Relaxed structures from a DFT study of the step SiH3CH3(g) → SiH2CH3* + H* (at neighbouring atoms of two dimers in one row (bare Si and bare Ge)) on clean Si(001)-2×1

They can include metastable forms, forms that only their symmetry keeps from distorting, and reference structures, such as a clean host or a free molecule. Many lattices were held, and may come from another functional. Learned potentials proposed many of the starting structures, and made any amorphous part.

A slab (1 C, 1 Ge, 38 H and 112 Si atoms), relaxed in r2SCAN+rVV10 with the first 64 atoms held:
152
Lattice="15.3748 0 0 0 15.3748 0 0 0 22" pbc="T T F"
H 1.922 0.789 4.75
H 5.766 0.789 4.75
H 9.609 0.789 4.75
H 13.453 0.789 4.75
H 1.922 3.055 4.75
H 5.766 3.055 4.75
H 9.609 3.055 4.75
H 13.453 3.055 4.75
H 1.922 4.633 4.75
H 5.766 4.633 4.75
H 9.609 4.633 4.75
H 13.453 4.633 4.75
H 1.922 6.899 4.75
H 5.766 6.899 4.75
H 9.609 6.899 4.75
H 13.453 6.899 4.75
H 1.922 8.476 4.75
H 5.766 8.476 4.75
H 9.609 8.476 4.75
H 13.453 8.476 4.75
H 1.922 10.742 4.75
H 5.766 10.742 4.75
H 9.609 10.742 4.75
H 13.453 10.742 4.75
H 1.922 12.32 4.75
H 5.766 12.32 4.75
H 9.609 12.32 4.75
H 13.453 12.32 4.75
H 1.922 14.586 4.75
H 5.766 14.586 4.75
H 9.609 14.586 4.75
H 13.453 14.586 4.75
Si 1.922 1.922 5.718
Si 5.766 1.922 5.718
Si 9.609 1.922 5.718
Si 13.453 1.922 5.718
Si 1.922 5.766 5.718
Si 5.766 5.766 5.718
Si 9.609 5.766 5.718
Si 13.453 5.766 5.718
Si 1.922 9.609 5.718
Si 5.766 9.609 5.718
Si 9.609 9.609 5.718
Si 13.453 9.609 5.718
Si 1.922 13.453 5.718
Si 5.766 13.453 5.718
Si 9.609 13.453 5.718
Si 13.453 13.453 5.718
Si 0 1.922 7.077
Si 3.844 1.922 7.077
Si 7.687 1.922 7.077
Si 11.531 1.922 7.077
Si 0 5.766 7.077
Si 3.844 5.766 7.077
Si 7.687 5.766 7.077
Si 11.531 5.766 7.077
Si 0 9.609 7.077
Si 3.844 9.609 7.077
Si 7.687 9.609 7.077
Si 11.531 9.609 7.077
Si 0 13.453 7.077
Si 3.844 13.453 7.077
Si 7.687 13.453 7.077
Si 11.531 13.453 7.077
Si 3.898 0.003 8.423
Si 7.666 -0.001 8.43
Si 11.589 -0.001 8.432
Si 15.357 0.002 8.429
Si 3.863 3.844 8.438
Si 7.628 3.844 8.435
Si 11.542 3.841 8.438
Si 15.31 3.843 8.432
Si 3.909 7.685 8.426
Si 7.682 7.693 8.447
Si 11.591 7.69 8.436
Si 15.363 7.685 8.432
Si 3.862 11.531 8.431
Si 7.631 11.528 8.432
Si 11.552 11.53 8.432
Si 15.314 11.53 8.428
Si 1.948 0.003 9.685
Si 9.632 0.004 9.691
Si 1.89 3.846 9.689
Si 9.578 3.853 9.702
Si 1.957 7.683 9.685
Si 9.653 7.694 9.723
Si 1.893 11.53 9.684
Si 9.589 11.51 9.691
Si 5.78 0.015 9.872
Si 13.481 0.007 9.881
Si 13.423 3.844 9.888
Si 5.74 3.853 9.894
Si 5.788 7.677 9.883
Si 13.486 7.677 9.883
Si 5.741 11.524 9.883
Si 13.429 11.526 9.884
Si 1.918 1.922 11.014
Si 9.604 1.919 11.023
Si 1.924 5.766 11.02
Si 9.591 5.765 11.033
Si 1.924 9.607 11.006
Si 9.612 13.44 10.989
Si 1.915 13.454 11.005
Si 9.606 9.628 11.06
Si 5.761 1.926 11.294
Si 13.448 1.922 11.298
Si 5.786 5.769 11.314
Si 13.445 5.761 11.299
Si 5.756 9.598 11.284
Si 13.467 9.599 11.283
Si 5.73 13.466 11.258
Si 13.466 13.457 11.276
Si 3.734 1.819 12.545
Si 0.102 2.027 12.549
Si 0.101 5.656 12.548
Si 3.747 5.875 12.548
Si 3.735 9.497 12.54
Si 7.777 9.549 12.522
Si 0.113 9.708 12.539
Si 0.107 13.347 12.544
Si 7.761 13.45 12.471
Si 3.724 13.565 12.539
Si 11.436 13.563 12.509
Si 11.419 1.821 12.55
Si 7.777 2.059 12.561
Si 7.82 5.733 12.556
Si 11.418 5.867 12.551
Si 11.473 9.45 12.575
Si 0.99 0.001 13.282
Si 8.689 0.053 13.276
Si 2.855 3.85 13.283
Si 10.524 3.852 13.277
Si 0.99 7.679 13.285
Si 2.853 11.528 13.27
Si 10.743 11.5 13.303
Si 8.445 7.664 13.761
Ge 8.364 11.52 13.765
Si 3.217 0.002 14.005
Si 0.629 3.843 14.003
Si 8.304 3.881 13.977
Si 3.216 7.688 14.005
Si 10.876 7.66 14.013
Si 0.629 11.527 13.996
Si 10.91 15.364 13.991
H 7.803 7.686 15.111
H 5.382 10.566 15.44
H 5.285 12.338 15.356
C 5.695 11.497 15.923
Si 7.562 11.602 15.999
H 8.011 12.878 16.612
H 8.143 10.466 16.756
H 5.261 11.521 16.926

A slab (1 C, 1 Ge, 38 H and 112 Si atoms), relaxed in rev-vdW-DF2 with the first 64 atoms held:
152
Lattice="15.3748 0 0 0 15.3748 0 0 0 22" pbc="T T F"
H 1.922 0.789 4.75
H 5.766 0.789 4.75
H 9.609 0.789 4.75
H 13.453 0.789 4.75
H 1.922 3.055 4.75
H 5.766 3.055 4.75
H 9.609 3.055 4.75
H 13.453 3.055 4.75
H 1.922 4.633 4.75
H 5.766 4.633 4.75
H 9.609 4.633 4.75
H 13.453 4.633 4.75
H 1.922 6.899 4.75
H 5.766 6.899 4.75
H 9.609 6.899 4.75
H 13.453 6.899 4.75
H 1.922 8.476 4.75
H 5.766 8.476 4.75
H 9.609 8.476 4.75
H 13.453 8.476 4.75
H 1.922 10.742 4.75
H 5.766 10.742 4.75
H 9.609 10.742 4.75
H 13.453 10.742 4.75
H 1.922 12.32 4.75
H 5.766 12.32 4.75
H 9.609 12.32 4.75
H 13.453 12.32 4.75
H 1.922 14.586 4.75
H 5.766 14.586 4.75
H 9.609 14.586 4.75
H 13.453 14.586 4.75
Si 1.922 1.922 5.718
Si 5.766 1.922 5.718
Si 9.609 1.922 5.718
Si 13.453 1.922 5.718
Si 1.922 5.766 5.718
Si 5.766 5.766 5.718
Si 9.609 5.766 5.718
Si 13.453 5.766 5.718
Si 1.922 9.609 5.718
Si 5.766 9.609 5.718
Si 9.609 9.609 5.718
Si 13.453 9.609 5.718
Si 1.922 13.453 5.718
Si 5.766 13.453 5.718
Si 9.609 13.453 5.718
Si 13.453 13.453 5.718
Si 0 1.922 7.077
Si 3.844 1.922 7.077
Si 7.687 1.922 7.077
Si 11.531 1.922 7.077
Si 0 5.766 7.077
Si 3.844 5.766 7.077
Si 7.687 5.766 7.077
Si 11.531 5.766 7.077
Si 0 9.609 7.077
Si 3.844 9.609 7.077
Si 7.687 9.609 7.077
Si 11.531 9.609 7.077
Si 0 13.453 7.077
Si 3.844 13.453 7.077
Si 7.687 13.453 7.077
Si 11.531 13.453 7.077
Si 3.897 0.004 8.435
Si 7.667 -0.001 8.441
Si 11.589 0 8.444
Si 15.357 0.002 8.44
Si 3.862 3.844 8.449
Si 7.627 3.844 8.448
Si 11.541 3.841 8.45
Si 15.31 3.843 8.445
Si 3.909 7.685 8.439
Si 11.593 7.689 8.447
Si 15.364 7.685 8.444
Si 3.862 11.53 8.443
Si 7.632 11.529 8.444
Si 11.552 11.53 8.442
Si 15.313 11.53 8.44
Si 7.683 7.692 8.457
Si 1.946 0.004 9.71
Si 9.631 0.005 9.716
Si 1.891 3.846 9.715
Si 9.579 3.853 9.727
Si 1.956 7.683 9.711
Si 9.653 7.691 9.743
Si 1.894 11.53 9.709
Si 9.591 11.51 9.716
Si 5.781 0.017 9.889
Si 13.482 0.009 9.9
Si 13.422 3.845 9.909
Si 5.739 3.854 9.913
Si 5.789 7.676 9.901
Si 13.488 7.676 9.902
Si 5.741 11.524 9.901
Si 13.428 11.526 9.904
Si 1.922 9.607 11.042
Si 9.614 13.44 11.025
Si 1.916 13.454 11.039
Si 1.919 1.922 11.05
Si 9.605 1.919 11.061
Si 1.924 5.766 11.057
Si 9.591 5.764 11.07
Si 9.604 9.624 11.09
Si 5.761 1.926 11.32
Si 13.447 1.923 11.325
Si 5.787 5.769 11.341
Si 13.442 5.762 11.328
Si 5.754 9.598 11.309
Si 13.465 9.598 11.309
Si 5.727 13.467 11.282
Si 13.468 13.458 11.302
Si 7.755 13.453 12.511
Si 3.74 1.81 12.59
Si 11.425 1.814 12.597
Si 0.097 2.036 12.593
Si 7.771 2.071 12.606
Si 0.095 5.648 12.593
Si 7.816 5.725 12.6
Si 3.753 5.885 12.593
Si 11.421 5.876 12.598
Si 11.471 9.436 12.611
Si 3.74 9.488 12.582
Si 7.772 9.542 12.559
Si 0.106 9.717 12.584
Si 0.103 13.337 12.587
Si 3.729 13.575 12.582
Si 11.443 13.579 12.553
Si 0.992 0 13.328
Si 8.693 0.059 13.325
Si 2.854 3.851 13.328
Si 10.519 3.852 13.324
Si 0.991 7.681 13.332
Si 2.852 11.528 13.312
Si 10.753 11.504 13.349
Si 8.444 7.658 13.81
Ge 8.358 11.518 13.817
Si 3.236 0.002 14.094
Si 0.612 3.843 14.091
Si 8.282 3.884 14.066
Si 3.235 7.689 14.094
Si 10.89 7.66 14.105
Si 0.612 11.527 14.086
Si 10.931 15.366 14.084
H 7.783 7.685 15.166
H 5.254 12.339 15.394
H 5.353 10.552 15.493
C 5.664 11.495 15.975
Si 7.542 11.606 16.06
H 7.986 12.898 16.673
H 8.125 10.465 16.832
H 5.221 11.527 16.984

A slab (1 C, 1 Ge, 38 H and 112 Si atoms), relaxed in PBEsol with the first 64 atoms held:
152
Lattice="15.3748 0 0 0 15.3748 0 0 0 22" pbc="T T F"
H 1.922 0.789 4.75
H 5.766 0.789 4.75
H 9.609 0.789 4.75
H 13.453 0.789 4.75
H 1.922 3.055 4.75
H 5.766 3.055 4.75
H 9.609 3.055 4.75
H 13.453 3.055 4.75
H 1.922 4.633 4.75
H 5.766 4.633 4.75
H 9.609 4.633 4.75
H 13.453 4.633 4.75
H 1.922 6.899 4.75
H 5.766 6.899 4.75
H 9.609 6.899 4.75
H 13.453 6.899 4.75
H 1.922 8.476 4.75
H 5.766 8.476 4.75
H 9.609 8.476 4.75
H 13.453 8.476 4.75
H 1.922 10.742 4.75
H 5.766 10.742 4.75
H 9.609 10.742 4.75
H 13.453 10.742 4.75
H 1.922 12.32 4.75
H 5.766 12.32 4.75
H 9.609 12.32 4.75
H 13.453 12.32 4.75
H 1.922 14.586 4.75
H 5.766 14.586 4.75
H 9.609 14.586 4.75
H 13.453 14.586 4.75
Si 1.922 1.922 5.718
Si 5.766 1.922 5.718
Si 9.609 1.922 5.718
Si 13.453 1.922 5.718
Si 1.922 5.766 5.718
Si 5.766 5.766 5.718
Si 9.609 5.766 5.718
Si 13.453 5.766 5.718
Si 1.922 9.609 5.718
Si 5.766 9.609 5.718
Si 9.609 9.609 5.718
Si 13.453 9.609 5.718
Si 1.922 13.453 5.718
Si 5.766 13.453 5.718
Si 9.609 13.453 5.718
Si 13.453 13.453 5.718
Si 0 1.922 7.077
Si 3.844 1.922 7.077
Si 7.687 1.922 7.077
Si 11.531 1.922 7.077
Si 0 5.766 7.077
Si 3.844 5.766 7.077
Si 7.687 5.766 7.077
Si 11.531 5.766 7.077
Si 0 9.609 7.077
Si 3.844 9.609 7.077
Si 7.687 9.609 7.077
Si 11.531 9.609 7.077
Si 0 13.453 7.077
Si 3.844 13.453 7.077
Si 7.687 13.453 7.077
Si 11.531 13.453 7.077
Si 3.903 0.004 8.422
Si 7.667 -0.001 8.429
Si 11.593 -0.001 8.433
Si 15.356 0.002 8.428
Si 3.862 3.845 8.437
Si 7.622 3.844 8.434
Si 11.542 3.841 8.436
Si 15.304 3.843 8.431
Si 3.915 7.685 8.426
Si 7.685 7.693 8.446
Si 11.596 7.69 8.437
Si 15.362 7.686 8.432
Si 3.862 11.53 8.431
Si 7.626 11.529 8.43
Si 11.552 11.53 8.429
Si 15.306 11.53 8.429
Si 1.95 0.004 9.684
Si 9.633 0.001 9.692
Si 1.888 3.846 9.687
Si 9.576 3.852 9.699
Si 1.959 7.683 9.684
Si 9.655 7.695 9.723
Si 1.891 11.529 9.683
Si 9.587 11.507 9.686
Si 5.784 0.017 9.868
Si 13.484 0.007 9.882
Si 13.418 3.844 9.887
Si 5.737 3.855 9.894
Si 5.793 7.676 9.882
Si 13.489 7.678 9.884
Si 5.738 11.523 9.883
Si 13.423 11.526 9.886
Si 1.919 1.923 11.016
Si 9.604 1.918 11.026
Si 1.924 5.766 11.022
Si 9.594 5.762 11.035
Si 1.921 9.607 11.009
Si 9.612 13.434 10.992
Si 1.915 13.454 11.006
Si 9.606 9.631 11.062
Si 5.724 13.469 11.249
Si 5.762 1.926 11.287
Si 13.448 1.923 11.292
Si 5.789 5.77 11.311
Si 13.445 5.761 11.295
Si 5.754 9.595 11.279
Si 13.464 9.599 11.282
Si 13.465 13.457 11.274
Si 3.739 1.805 12.541
Si 11.423 1.805 12.548
Si 0.099 2.045 12.546
Si 0.098 5.639 12.545
Si 3.751 5.894 12.543
Si 3.737 9.479 12.536
Si 7.773 9.544 12.52
Si 0.108 9.725 12.539
Si 0.104 13.33 12.541
Si 7.752 13.447 12.464
Si 3.727 13.586 12.537
Si 11.437 13.584 12.51
Si 7.773 2.082 12.558
Si 7.822 5.717 12.556
Si 11.424 5.877 12.553
Si 11.469 9.433 12.574
Si 1.001 0.002 13.233
Si 8.704 0.063 13.225
Si 2.844 3.853 13.231
Si 10.508 3.85 13.227
Si 1 7.679 13.237
Si 2.846 11.529 13.221
Si 10.723 11.501 13.25
Si 8.455 7.654 13.749
Ge 8.355 11.518 13.763
Si 3.213 0.007 14.028
Si 0.634 3.843 14.025
Si 8.303 3.883 14.006
Si 3.212 7.687 14.026
Si 10.876 7.656 14.039
Si 0.636 11.528 14.019
Si 10.909 15.367 14.019
H 7.809 7.678 15.113
H 5.281 12.349 15.405
H 5.378 10.562 15.514
C 5.709 11.508 15.979
Si 7.581 11.608 16.01
H 8.053 12.896 16.615
H 8.181 10.461 16.765
H 5.302 11.548 17.003
